Relaxed structures from a DFT study of the reaction SiH2Cl2(g) → SiHCl2* + H* (dissociative adsorption) at two neighbouring rebonded atoms at a step's foot (bare Ge and bare Ge) on otherwise H-covered Si(001)-2×1 with rebonded SB steps

They can include metastable forms and reference structures, such as a clean host or a free molecule. Learned potentials proposed many of the starting structures, and made any amorphous part.

A slab (Cl2Ge2H92Si203), relaxed in r2SCAN+rVV10 with the first 128 atoms held:
299
Lattice="15.3748 0 0 0 30.7495 0 0 0 27.5" pbc="T T F"
H 1.922 0.789 6
H 5.766 0.789 6
H 9.609 0.789 6
H 13.453 0.789 6
H 1.922 3.055 6
H 5.766 3.055 6
H 9.609 3.055 6
H 13.453 3.055 6
H 1.922 4.633 6
H 5.766 4.633 6
H 9.609 4.633 6
H 13.453 4.633 6
H 1.922 6.899 6
H 5.766 6.899 6
H 9.609 6.899 6
H 13.453 6.899 6
H 1.922 8.476 6
H 5.766 8.476 6
H 9.609 8.476 6
H 13.453 8.476 6
H 1.922 10.742 6
H 5.766 10.742 6
H 9.609 10.742 6
H 13.453 10.742 6
H 1.922 12.32 6
H 5.766 12.32 6
H 9.609 12.32 6
H 13.453 12.32 6
H 1.922 14.586 6
H 5.766 14.586 6
H 9.609 14.586 6
H 13.453 14.586 6
H 1.922 16.164 6
H 5.766 16.164 6
H 9.609 16.164 6
H 13.453 16.164 6
H 1.922 18.43 6
H 5.766 18.43 6
H 9.609 18.43 6
H 13.453 18.43 6
H 1.922 20.007 6
H 5.766 20.007 6
H 9.609 20.007 6
H 13.453 20.007 6
H 1.922 22.273 6
H 5.766 22.273 6
H 9.609 22.273 6
H 13.453 22.273 6
H 1.922 23.851 6
H 5.766 23.851 6
H 9.609 23.851 6
H 13.453 23.851 6
H 1.922 26.117 6
H 5.766 26.117 6
H 9.609 26.117 6
H 13.453 26.117 6
H 1.922 27.695 6
H 5.766 27.695 6
H 9.609 27.695 6
H 13.453 27.695 6
H 1.922 29.961 6
H 5.766 29.961 6
H 9.609 29.961 6
H 13.453 29.961 6
Si 1.922 1.922 6.968
Si 5.766 1.922 6.968
Si 9.609 1.922 6.968
Si 13.453 1.922 6.968
Si 1.922 5.766 6.968
Si 5.766 5.766 6.968
Si 9.609 5.766 6.968
Si 13.453 5.766 6.968
Si 1.922 9.609 6.968
Si 5.766 9.609 6.968
Si 9.609 9.609 6.968
Si 13.453 9.609 6.968
Si 1.922 13.453 6.968
Si 5.766 13.453 6.968
Si 9.609 13.453 6.968
Si 13.453 13.453 6.968
Si 1.922 17.297 6.968
Si 5.766 17.297 6.968
Si 9.609 17.297 6.968
Si 13.453 17.297 6.968
Si 1.922 21.14 6.968
Si 5.766 21.14 6.968
Si 9.609 21.14 6.968
Si 13.453 21.14 6.968
Si 1.922 24.984 6.968
Si 5.766 24.984 6.968
Si 9.609 24.984 6.968
Si 13.453 24.984 6.968
Si 1.922 28.828 6.968
Si 5.766 28.828 6.968
Si 9.609 28.828 6.968
Si 13.453 28.828 6.968
Si 0 1.922 8.327
Si 3.844 1.922 8.327
Si 7.687 1.922 8.327
Si 11.531 1.922 8.327
Si 0 5.766 8.327
Si 3.844 5.766 8.327
Si 7.687 5.766 8.327
Si 11.531 5.766 8.327
Si 0 9.609 8.327
Si 3.844 9.609 8.327
Si 7.687 9.609 8.327
Si 11.531 9.609 8.327
Si 0 13.453 8.327
Si 3.844 13.453 8.327
Si 7.687 13.453 8.327
Si 11.531 13.453 8.327
Si 0 17.297 8.327
Si 3.844 17.297 8.327
Si 7.687 17.297 8.327
Si 11.531 17.297 8.327
Si 0 21.14 8.327
Si 3.844 21.14 8.327
Si 7.687 21.14 8.327
Si 11.531 21.14 8.327
Si 0 24.984 8.327
Si 3.844 24.984 8.327
Si 7.687 24.984 8.327
Si 11.531 24.984 8.327
Si 0 28.828 8.327
Si 3.844 28.828 8.327
Si 7.687 28.828 8.327
Si 11.531 28.828 8.327
Si 0.002 3.843 9.63
Si 3.844 3.843 9.629
Si 7.686 3.843 9.629
Si 11.53 3.843 9.63
Si 3.878 11.527 9.621
Si 7.658 11.526 9.623
Si 11.537 11.527 9.62
Si 15.36 11.524 9.62
Si 3.863 26.911 9.615
Si 7.668 26.911 9.615
Si 11.551 26.911 9.615
Si 15.355 26.911 9.615
Si 3.873 15.381 9.669
Si 7.658 15.382 9.67
Si 11.554 15.381 9.67
Si 15.355 15.382 9.668
Si 3.876 19.219 9.71
Si 7.653 19.22 9.709
Si 11.564 19.22 9.71
Si 15.343 19.219 9.711
Si 3.868 23.057 9.668
Si 7.662 23.057 9.668
Si 11.556 23.057 9.668
Si 15.35 23.057 9.669
Si 0.01 7.713 9.786
Si 3.85 7.717 9.794
Si 7.671 7.711 9.787
Si 11.532 7.714 9.786
Si 3.846 30.719 9.794
Si 7.685 30.719 9.794
Si 11.533 30.719 9.795
Si 15.373 30.719 9.795
Si 1.923 3.843 10.944
Si 5.765 3.844 10.945
Si 9.608 3.839 10.942
Si 13.454 3.837 10.942
Si 1.93 11.497 10.868
Si 9.602 11.514 10.892
Si 1.922 26.94 10.869
Si 9.609 26.942 10.868
Si 5.775 11.566 10.986
Si 13.439 11.586 10.963
Si 1.926 15.381 10.953
Si 9.606 15.393 10.954
Si 1.922 19.219 11.006
Si 9.608 19.227 11.002
Si 1.922 23.057 10.953
Si 9.609 23.061 10.95
Si 5.765 26.858 10.957
Si 13.453 26.858 10.957
Si 5.766 15.42 11.08
Si 13.456 15.44 11.067
Si 5.765 23.011 11.072
Si 13.453 23.011 11.072
Si 9.603 7.737 11.207
Si 13.462 7.749 11.222
Si 1.926 7.756 11.233
Si 5.764 19.22 11.172
Si 13.454 19.223 11.173
Si 1.922 30.679 11.234
Si 5.765 30.66 11.245
Si 9.609 30.679 11.234
Si 13.453 30.658 11.245
Si 5.761 7.793 11.255
Si 1.933 13.393 12.161
Si 9.569 13.419 12.183
Si 1.922 25.044 12.161
Si 9.609 25.047 12.16
Si 13.467 13.486 12.34
Si 1.924 17.269 12.304
Si 9.604 17.283 12.304
Si 1.922 21.168 12.304
Si 9.608 21.175 12.302
Si 5.765 24.968 12.337
Si 13.453 24.968 12.338
Si 1.923 2.009 12.428
Si 5.765 2.004 12.426
Si 9.608 2.008 12.429
Si 13.453 2.001 12.428
Si 1.924 5.677 12.428
Si 5.764 5.689 12.42
Si 9.605 5.673 12.422
Si 13.456 5.674 12.426
Si 5.787 13.467 12.354
Si 1.934 9.848 12.523
Si 9.446 9.797 12.492
Si 13.521 9.829 12.54
Si 1.922 28.588 12.525
Si 9.609 28.59 12.524
Si 5.806 9.874 12.594
Si 5.766 17.276 12.552
Si 13.454 17.279 12.558
Si 5.765 21.168 12.554
Si 13.453 21.169 12.556
Si 5.765 28.559 12.558
Si 13.453 28.558 12.559
Ge 11.451 10.695 13.45
Si 11.462 13.25 13.547
Si 0 2.636 13.642
Si 3.846 2.639 13.642
Si 7.685 2.64 13.641
Si 11.532 2.64 13.641
Si 0.003 5.046 13.643
Si 3.848 5.05 13.641
Si 7.682 5.051 13.638
Si 11.529 5.052 13.636
Si 0.073 13.141 13.569
Si 3.792 13.124 13.569
Si 7.748 13.137 13.622
Si 0.063 25.304 13.567
Si 3.781 25.304 13.567
Si 7.749 25.309 13.566
Si 11.469 25.308 13.566
Si 0.049 10.645 13.739
Si 3.835 10.619 13.731
Si 0.024 27.803 13.736
Si 3.82 27.803 13.736
Si 7.711 27.806 13.735
Si 11.507 27.805 13.736
Si 0.118 17.183 13.804
Si 3.731 17.18 13.803
Si 7.799 17.207 13.806
Si 11.412 17.211 13.801
Si 0.116 21.258 13.804
Si 3.729 21.257 13.803
Si 7.802 21.27 13.801
Si 11.415 21.27 13.801
Ge 7.709 10.521 14.074
Si 0.72 15.073 14.905
Si 3.14 15.063 14.898
Si 8.373 15.103 14.902
Si 10.793 15.131 14.928
Si 0.712 23.371 14.901
Si 3.133 23.37 14.9
Si 8.398 23.38 14.9
Si 10.819 23.379 14.901
H 0 2.11 15.04
H 3.845 2.112 15.039
H 7.686 2.114 15.039
H 11.531 2.119 15.04
H 3.846 5.576 15.038
H 7.689 5.579 15.035
H 11.529 5.582 15.033
H 15.373 5.575 15.04
Si 0.716 19.221 14.981
Si 3.131 19.219 14.98
Si 8.398 19.24 14.98
Si 10.813 19.241 14.982
H 0.035 10.142 15.143
H 3.787 10.14 15.145
H 0.04 28.294 15.146
H 3.804 28.294 15.146
H 7.727 28.297 15.145
H 11.491 28.297 15.145
H 10.373 10.169 15.284
H 0.23 15.068 16.316
H 3.62 15.069 16.313
H 7.899 15.125 16.319
H 11.312 15.107 16.326
H 0.228 23.37 16.314
H 3.617 23.37 16.313
H 7.912 23.377 16.313
H 11.305 23.376 16.313
H 0.222 19.22 16.391
H 3.624 19.22 16.39
H 7.904 19.238 16.39
H 11.311 19.235 16.39
Si 10.042 10.33 16.742
Cl 9.473 12.26 17.078
H 9.055 9.39 17.289
Cl 11.829 9.994 17.685

A slab (Cl2Ge2H92Si203), relaxed in r2SCAN+rVV10 with the first 128 atoms held:
299
Lattice="15.3748 0 0 0 30.7495 0 0 0 27.5" pbc="T T F"
H 1.922 0.789 6
H 5.766 0.789 6
H 9.609 0.789 6
H 13.453 0.789 6
H 1.922 3.055 6
H 5.766 3.055 6
H 9.609 3.055 6
H 13.453 3.055 6
H 1.922 4.633 6
H 5.766 4.633 6
H 9.609 4.633 6
H 13.453 4.633 6
H 1.922 6.899 6
H 5.766 6.899 6
H 9.609 6.899 6
H 13.453 6.899 6
H 1.922 8.476 6
H 5.766 8.476 6
H 9.609 8.476 6
H 13.453 8.476 6
H 1.922 10.742 6
H 5.766 10.742 6
H 9.609 10.742 6
H 13.453 10.742 6
H 1.922 12.32 6
H 5.766 12.32 6
H 9.609 12.32 6
H 13.453 12.32 6
H 1.922 14.586 6
H 5.766 14.586 6
H 9.609 14.586 6
H 13.453 14.586 6
H 1.922 16.164 6
H 5.766 16.164 6
H 9.609 16.164 6
H 13.453 16.164 6
H 1.922 18.43 6
H 5.766 18.43 6
H 9.609 18.43 6
H 13.453 18.43 6
H 1.922 20.007 6
H 5.766 20.007 6
H 9.609 20.007 6
H 13.453 20.007 6
H 1.922 22.273 6
H 5.766 22.273 6
H 9.609 22.273 6
H 13.453 22.273 6
H 1.922 23.851 6
H 5.766 23.851 6
H 9.609 23.851 6
H 13.453 23.851 6
H 1.922 26.117 6
H 5.766 26.117 6
H 9.609 26.117 6
H 13.453 26.117 6
H 1.922 27.695 6
H 5.766 27.695 6
H 9.609 27.695 6
H 13.453 27.695 6
H 1.922 29.961 6
H 5.766 29.961 6
H 9.609 29.961 6
H 13.453 29.961 6
Si 1.922 1.922 6.968
Si 5.766 1.922 6.968
Si 9.609 1.922 6.968
Si 13.453 1.922 6.968
Si 1.922 5.766 6.968
Si 5.766 5.766 6.968
Si 9.609 5.766 6.968
Si 13.453 5.766 6.968
Si 1.922 9.609 6.968
Si 5.766 9.609 6.968
Si 9.609 9.609 6.968
Si 13.453 9.609 6.968
Si 1.922 13.453 6.968
Si 5.766 13.453 6.968
Si 9.609 13.453 6.968
Si 13.453 13.453 6.968
Si 1.922 17.297 6.968
Si 5.766 17.297 6.968
Si 9.609 17.297 6.968
Si 13.453 17.297 6.968
Si 1.922 21.14 6.968
Si 5.766 21.14 6.968
Si 9.609 21.14 6.968
Si 13.453 21.14 6.968
Si 1.922 24.984 6.968
Si 5.766 24.984 6.968
Si 9.609 24.984 6.968
Si 13.453 24.984 6.968
Si 1.922 28.828 6.968
Si 5.766 28.828 6.968
Si 9.609 28.828 6.968
Si 13.453 28.828 6.968
Si 0 1.922 8.327
Si 3.844 1.922 8.327
Si 7.687 1.922 8.327
Si 11.531 1.922 8.327
Si 0 5.766 8.327
Si 3.844 5.766 8.327
Si 7.687 5.766 8.327
Si 11.531 5.766 8.327
Si 0 9.609 8.327
Si 3.844 9.609 8.327
Si 7.687 9.609 8.327
Si 11.531 9.609 8.327
Si 0 13.453 8.327
Si 3.844 13.453 8.327
Si 7.687 13.453 8.327
Si 11.531 13.453 8.327
Si 0 17.297 8.327
Si 3.844 17.297 8.327
Si 7.687 17.297 8.327
Si 11.531 17.297 8.327
Si 0 21.14 8.327
Si 3.844 21.14 8.327
Si 7.687 21.14 8.327
Si 11.531 21.14 8.327
Si 0 24.984 8.327
Si 3.844 24.984 8.327
Si 7.687 24.984 8.327
Si 11.531 24.984 8.327
Si 0 28.828 8.327
Si 3.844 28.828 8.327
Si 7.687 28.828 8.327
Si 11.531 28.828 8.327
Si -0.001 3.844 9.629
Si 3.842 3.843 9.63
Si 7.689 3.843 9.63
Si 11.533 3.843 9.629
Si 3.851 11.526 9.614
Si 7.687 11.527 9.622
Si 11.555 11.524 9.627
Si 15.337 11.528 9.619
Si 3.863 26.911 9.616
Si 7.668 26.911 9.615
Si 11.551 26.911 9.615
Si 15.355 26.911 9.615
Si 3.863 15.382 9.667
Si 7.666 15.381 9.669
Si 11.561 15.382 9.67
Si 15.345 15.38 9.668
Si 3.876 19.219 9.711
Si 7.655 19.219 9.711
Si 11.565 19.219 9.709
Si 15.342 19.219 9.71
Si 3.868 23.057 9.669
Si 7.662 23.057 9.668
Si 11.556 23.057 9.668
Si 15.35 23.057 9.668
Si 3.833 7.712 9.784
Si 7.694 7.716 9.788
Si 11.548 7.713 9.79
Si 15.368 7.716 9.792
Si 3.845 30.719 9.795
Si 7.686 30.719 9.795
Si 11.533 30.719 9.794
Si 15.373 30.719 9.794
Si 1.921 3.843 10.944
Si 5.765 3.838 10.942
Si 9.611 3.841 10.944
Si 13.453 3.846 10.946
Si 1.91 11.497 10.867
Si 9.615 11.497 10.913
Si 5.771 11.595 10.945
Si 1.922 26.94 10.869
Si 9.609 26.942 10.868
Si 13.445 11.568 10.983
Si 1.917 15.381 10.952
Si 9.614 15.385 10.954
Si 1.921 19.219 11.006
Si 9.61 19.223 11.004
Si 1.922 23.056 10.953
Si 9.609 23.06 10.951
Si 5.765 26.858 10.957
Si 13.453 26.858 10.957
Si 5.763 15.443 11.064
Si 13.453 15.417 11.081
Si 5.765 23.011 11.072
Si 13.453 23.011 11.072
Si 5.758 7.746 11.213
Si 9.619 7.746 11.22
Si 1.918 7.756 11.231
Si 5.765 19.223 11.173
Si 13.454 19.219 11.173
Si 1.921 30.679 11.234
Si 5.766 30.658 11.245
Si 9.61 30.68 11.234
Si 13.453 30.66 11.245
Si 13.461 7.797 11.252
Si 1.906 13.393 12.16
Si 9.657 13.413 12.187
Si 1.922 25.044 12.161
Si 9.609 25.046 12.16
Si 5.749 13.488 12.332
Si 1.919 17.269 12.304
Si 9.616 17.277 12.303
Si 1.921 21.168 12.304
Si 9.61 21.174 12.302
Si 5.765 24.968 12.338
Si 13.453 24.968 12.337
Si 1.92 2.009 12.428
Si 5.766 2.002 12.428
Si 9.611 2.009 12.43
Si 13.453 2.004 12.426
Si 1.919 5.677 12.427
Si 5.763 5.675 12.426
Si 9.615 5.676 12.425
Si 13.454 5.693 12.419
Si 13.425 13.465 12.356
Si 1.909 9.846 12.522
Si 5.694 9.836 12.509
Si 9.815 9.792 12.547
Si 1.922 28.588 12.525
Si 9.609 28.59 12.524
Si 13.402 9.877 12.582
Si 5.764 17.279 12.558
Si 13.452 17.273 12.552
Si 5.765 21.169 12.556
Si 13.453 21.167 12.554
Si 5.765 28.558 12.559
Si 13.453 28.559 12.558
Ge 7.767 10.705 13.401
Si 7.754 13.254 13.541
Si 3.844 2.636 13.642
Si 7.687 2.64 13.641
Si 11.535 2.641 13.642
Si 15.372 2.64 13.641
Si 3.841 5.047 13.64
Si 7.69 5.052 13.637
Si 11.538 5.053 13.64
Si 15.369 5.051 13.639
Si 0.048 13.121 13.566
Si 3.77 13.144 13.564
Si 11.473 13.116 13.637
Si 0.062 25.304 13.567
Si 3.781 25.304 13.567
Si 7.75 25.308 13.566
Si 11.469 25.309 13.566
Si 0.002 10.614 13.723
Si 3.801 10.649 13.727
Si 0.023 27.803 13.736
Si 3.82 27.802 13.736
Si 7.711 27.805 13.735
Si 11.508 27.805 13.735
Si 0.112 17.179 13.803
Si 3.725 17.183 13.804
Si 7.806 17.208 13.801
Si 11.419 17.202 13.808
Si 0.115 21.257 13.803
Si 3.727 21.258 13.804
Si 7.803 21.269 13.801
Si 11.416 21.269 13.802
Ge 11.562 10.49 14.169
Si 0.702 15.059 14.895
Si 3.122 15.073 14.902
Si 8.429 15.127 14.928
Si 10.848 15.093 14.899
Si 0.711 23.37 14.9
Si 3.131 23.371 14.901
Si 8.4 23.378 14.901
Si 10.82 23.379 14.9
H 0 2.113 15.039
H 3.844 2.112 15.04
H 7.686 2.119 15.04
H 11.533 2.115 15.04
H -0.001 5.576 15.037
H 3.847 5.575 15.038
H 7.685 5.58 15.035
H 11.532 5.58 15.038
Si 0.712 19.218 14.979
Si 3.127 19.221 14.981
Si 8.406 19.24 14.982
Si 10.821 19.238 14.979
H 0.047 10.136 15.138
H 3.834 10.141 15.131
H 0.039 28.294 15.146
H 3.804 28.294 15.146
H 7.727 28.296 15.145
H 11.491 28.297 15.145
H 7.682 10.034 15.336
H 0.225 15.068 16.312
H 3.613 15.065 16.314
H 7.91 15.096 16.328
H 11.309 15.121 16.322
H 0.227 23.37 16.313
H 3.616 23.37 16.314
H 7.914 23.376 16.313
H 11.306 23.376 16.313
H 0.22 19.219 16.39
H 3.621 19.219 16.39
H 7.908 19.233 16.39
H 11.313 19.237 16.39
Cl 9.424 8.253 16.745
Si 8.255 9.905 16.731
Cl 9.275 11.616 17.108
H 7.16 9.757 17.703

A slab (Cl2Ge2H92Si203), relaxed in r2SCAN+rVV10 with the first 128 atoms held:
299
Lattice="15.3748 0 0 0 30.7495 0 0 0 27.5" pbc="T T F"
H 1.922 0.789 6
H 5.766 0.789 6
H 9.609 0.789 6
H 13.453 0.789 6
H 1.922 3.055 6
H 5.766 3.055 6
H 9.609 3.055 6
H 13.453 3.055 6
H 1.922 4.633 6
H 5.766 4.633 6
H 9.609 4.633 6
H 13.453 4.633 6
H 1.922 6.899 6
H 5.766 6.899 6
H 9.609 6.899 6
H 13.453 6.899 6
H 1.922 8.476 6
H 5.766 8.476 6
H 9.609 8.476 6
H 13.453 8.476 6
H 1.922 10.742 6
H 5.766 10.742 6
H 9.609 10.742 6
H 13.453 10.742 6
H 1.922 12.32 6
H 5.766 12.32 6
H 9.609 12.32 6
H 13.453 12.32 6
H 1.922 14.586 6
H 5.766 14.586 6
H 9.609 14.586 6
H 13.453 14.586 6
H 1.922 16.164 6
H 5.766 16.164 6
H 9.609 16.164 6
H 13.453 16.164 6
H 1.922 18.43 6
H 5.766 18.43 6
H 9.609 18.43 6
H 13.453 18.43 6
H 1.922 20.007 6
H 5.766 20.007 6
H 9.609 20.007 6
H 13.453 20.007 6
H 1.922 22.273 6
H 5.766 22.273 6
H 9.609 22.273 6
H 13.453 22.273 6
H 1.922 23.851 6
H 5.766 23.851 6
H 9.609 23.851 6
H 13.453 23.851 6
H 1.922 26.117 6
H 5.766 26.117 6
H 9.609 26.117 6
H 13.453 26.117 6
H 1.922 27.695 6
H 5.766 27.695 6
H 9.609 27.695 6
H 13.453 27.695 6
H 1.922 29.961 6
H 5.766 29.961 6
H 9.609 29.961 6
H 13.453 29.961 6
Si 1.922 1.922 6.968
Si 5.766 1.922 6.968
Si 9.609 1.922 6.968
Si 13.453 1.922 6.968
Si 1.922 5.766 6.968
Si 5.766 5.766 6.968
Si 9.609 5.766 6.968
Si 13.453 5.766 6.968
Si 1.922 9.609 6.968
Si 5.766 9.609 6.968
Si 9.609 9.609 6.968
Si 13.453 9.609 6.968
Si 1.922 13.453 6.968
Si 5.766 13.453 6.968
Si 9.609 13.453 6.968
Si 13.453 13.453 6.968
Si 1.922 17.297 6.968
Si 5.766 17.297 6.968
Si 9.609 17.297 6.968
Si 13.453 17.297 6.968
Si 1.922 21.14 6.968
Si 5.766 21.14 6.968
Si 9.609 21.14 6.968
Si 13.453 21.14 6.968
Si 1.922 24.984 6.968
Si 5.766 24.984 6.968
Si 9.609 24.984 6.968
Si 13.453 24.984 6.968
Si 1.922 28.828 6.968
Si 5.766 28.828 6.968
Si 9.609 28.828 6.968
Si 13.453 28.828 6.968
Si 0 1.922 8.327
Si 3.844 1.922 8.327
Si 7.687 1.922 8.327
Si 11.531 1.922 8.327
Si 0 5.766 8.327
Si 3.844 5.766 8.327
Si 7.687 5.766 8.327
Si 11.531 5.766 8.327
Si 0 9.609 8.327
Si 3.844 9.609 8.327
Si 7.687 9.609 8.327
Si 11.531 9.609 8.327
Si 0 13.453 8.327
Si 3.844 13.453 8.327
Si 7.687 13.453 8.327
Si 11.531 13.453 8.327
Si 0 17.297 8.327
Si 3.844 17.297 8.327
Si 7.687 17.297 8.327
Si 11.531 17.297 8.327
Si 0 21.14 8.327
Si 3.844 21.14 8.327
Si 7.687 21.14 8.327
Si 11.531 21.14 8.327
Si 0 24.984 8.327
Si 3.844 24.984 8.327
Si 7.687 24.984 8.327
Si 11.531 24.984 8.327
Si 0 28.828 8.327
Si 3.844 28.828 8.327
Si 7.687 28.828 8.327
Si 11.531 28.828 8.327
Si 0 3.844 9.631
Si 3.843 3.844 9.629
Si 7.685 3.843 9.629
Si 11.53 3.844 9.631
Si 3.879 11.528 9.619
Si 7.664 11.523 9.627
Si 11.539 11.528 9.62
Si 15.366 11.526 9.615
Si 3.863 26.911 9.615
Si 7.668 26.911 9.615
Si 11.551 26.911 9.615
Si 15.355 26.911 9.616
Si 3.873 15.38 9.669
Si 7.658 15.383 9.67
Si 11.554 15.381 9.669
Si 15.355 15.382 9.667
Si 3.876 19.219 9.71
Si 7.653 19.22 9.709
Si 11.564 19.219 9.71
Si 15.343 19.219 9.711
Si 3.868 23.057 9.668
Si 7.662 23.057 9.668
Si 11.556 23.057 9.668
Si 15.35 23.057 9.669
Si 0.008 7.712 9.786
Si 3.848 7.716 9.793
Si 7.671 7.711 9.789
Si 11.531 7.714 9.787
Si 3.846 30.719 9.794
Si 7.685 30.719 9.794
Si 11.533 30.719 9.795
Si 15.373 30.719 9.794
Si 1.922 3.843 10.944
Si 5.764 3.844 10.945
Si 9.607 3.839 10.943
Si 13.452 3.841 10.946
Si 1.933 11.496 10.868
Si 9.61 11.514 10.904
Si 1.922 26.94 10.869
Si 9.609 26.942 10.868
Si 5.775 11.568 10.981
Si 13.448 11.591 10.951
Si 1.926 15.381 10.954
Si 9.606 15.394 10.953
Si 1.923 19.219 11.006
Si 9.608 19.227 11.003
Si 1.922 23.057 10.953
Si 9.609 23.061 10.951
Si 5.765 26.858 10.957
Si 13.453 26.858 10.957
Si 5.766 15.419 11.081
Si 13.456 15.442 11.066
Si 5.765 23.011 11.072
Si 13.453 23.012 11.072
Si 9.603 7.736 11.211
Si 13.459 7.749 11.222
Si 1.924 7.755 11.233
Si 5.764 19.22 11.173
Si 13.454 19.224 11.173
Si 1.922 30.679 11.234
Si 5.765 30.66 11.245
Si 9.608 30.679 11.233
Si 13.453 30.659 11.244
Si 5.758 7.788 11.252
Si 1.933 13.393 12.16
Si 9.569 13.424 12.185
Si 1.922 25.044 12.161
Si 9.609 25.047 12.16
Si 13.47 13.487 12.334
Si 1.924 17.269 12.304
Si 9.604 17.283 12.304
Si 1.922 21.168 12.304
Si 9.608 21.176 12.302
Si 5.765 24.968 12.337
Si 13.453 24.969 12.338
Si 1.922 2.009 12.429
Si 5.765 2.004 12.426
Si 9.606 2.008 12.428
Si 13.453 2.001 12.427
Si 1.922 5.676 12.429
Si 5.763 5.688 12.421
Si 9.604 5.672 12.427
Si 13.453 5.676 12.435
Si 5.785 13.465 12.354
Si 1.928 9.846 12.522
Si 9.444 9.792 12.507
Si 13.516 9.837 12.521
Si 1.922 28.588 12.525
Si 9.609 28.59 12.524
Si 5.792 9.872 12.58
Si 5.765 17.275 12.553
Si 13.456 17.28 12.558
Si 5.765 21.167 12.554
Si 13.454 21.169 12.556
Si 5.765 28.559 12.558
Si 13.453 28.559 12.559
Ge 11.458 10.697 13.443
Si 11.465 13.248 13.542
Si -0.001 2.636 13.643
Si 3.845 2.639 13.642
Si 7.684 2.64 13.643
Si 11.53 2.635 13.639
Si 0.001 5.047 13.647
Si 3.847 5.05 13.642
Si 11.526 5.045 13.644
Si 7.68 5.052 13.642
Si 0.072 13.139 13.568
Si 3.79 13.122 13.569
Si 7.747 13.136 13.622
Si 0.063 25.304 13.567
Si 3.781 25.304 13.567
Si 7.749 25.309 13.566
Si 11.469 25.309 13.566
Si 0.038 10.642 13.733
Si 3.829 10.617 13.73
Si 0.024 27.803 13.736
Si 3.82 27.803 13.736
Si 7.711 27.806 13.735
Si 11.507 27.806 13.735
Si 0.119 17.183 13.805
Si 3.73 17.179 13.804
Si 7.799 17.204 13.806
Si 11.414 17.211 13.8
Si 0.116 21.258 13.804
Si 3.728 21.257 13.804
Si 7.802 21.27 13.802
Si 11.415 21.27 13.802
Ge 7.685 10.514 14.063
H 9.728 7.992 14.916
Si 0.719 15.071 14.903
Si 3.139 15.061 14.898
Si 8.376 15.099 14.904
Si 10.795 15.128 14.924
Si 0.712 23.371 14.901
Si 3.133 23.37 14.9
Si 8.398 23.38 14.9
Si 10.819 23.38 14.901
H -0.001 2.108 15.04
H 3.843 2.111 15.039
H 7.686 2.113 15.04
H 11.529 2.111 15.038
H 0 5.574 15.044
H 3.845 5.576 15.039
H 7.688 5.582 15.039
H 11.519 5.559 15.045
Si 0.716 19.221 14.981
Si 3.131 19.218 14.98
Si 8.398 19.239 14.98
Si 10.813 19.241 14.983
H 0.02 10.137 15.136
H 3.791 10.136 15.143
H 0.039 28.294 15.146
H 3.804 28.294 15.146
H 7.727 28.297 15.145
H 11.491 28.297 15.145
H 10.142 10.322 15.643
Si 10.241 8.878 15.975
Cl 12.242 8.461 16.224
H 0.229 15.066 16.315
H 3.618 15.068 16.313
H 7.907 15.122 16.323
H 11.312 15.102 16.325
H 0.228 23.37 16.314
H 3.617 23.37 16.314
H 7.912 23.376 16.313
H 11.305 23.376 16.314
H 0.222 19.219 16.391
H 3.624 19.22 16.39
H 7.905 19.237 16.39
H 11.311 19.234 16.391
Cl 9.267 8.505 17.725
